Relaxed structures from a DFT study of gaseous P(O)H; name: hydridooxophosphorus

They can include metastable forms and fragments. An ion may have rearranged or come apart. Learned potentials proposed many of the starting structures.

The neutral form of P(O)H (1 H, 1 O and 1 P atoms, singlet), relaxed in ωB97X-D3(BJ):
3
pbc="F F F"
P -0.542 0.232 0.114
O 0.31 0.442 -1.074
H 0.232 -0.674 0.959

The cation of P(O)H (1 H, 1 O and 1 P atoms, charge +1, doublet), relaxed in ωB97X-D3(BJ):
3
pbc="F F F"
P -0.51 0.241 0.124
O 0.258 0.447 -1.094
H 0.252 -0.688 0.97

The anion of P(O)H (1 H, 1 O and 1 P atoms, charge -1, doublet), relaxed in ωB97X-D3(BJ):
3
pbc="F F F"
P -0.541 0.244 0.152
O 0.291 0.447 -1.13
H 0.25 -0.691 0.979
